Relaxed surfaces of CeN (Fm-3m)

Miller indices refer to the conventional cell with roughly a = 5.0 Å. A slab's termination, or an adsorbate's site, needn't be the most stable one. Unless it was free, the lattice is the bulk crystal's, which may come from another functional.

A (100) slab (6 Ce and 6 N atoms, net moment 4.6 μB), relaxed in r2SCAN:
12
Lattice="3.5921 0 0 0 3.5921 0 0 0 28.2799" pbc="T T F"
Ce 1.796 1.796 7.823
N 0 0 7.96
N 1.796 1.796 10.195
Ce 0 0 10.342
N 0 0 12.888
Ce 1.796 1.796 12.889
Ce 0 0 15.391
N 1.796 1.796 15.392
Ce 1.796 1.796 17.938
N 0 0 18.085
N 1.796 1.796 20.32
Ce 0 0 20.457
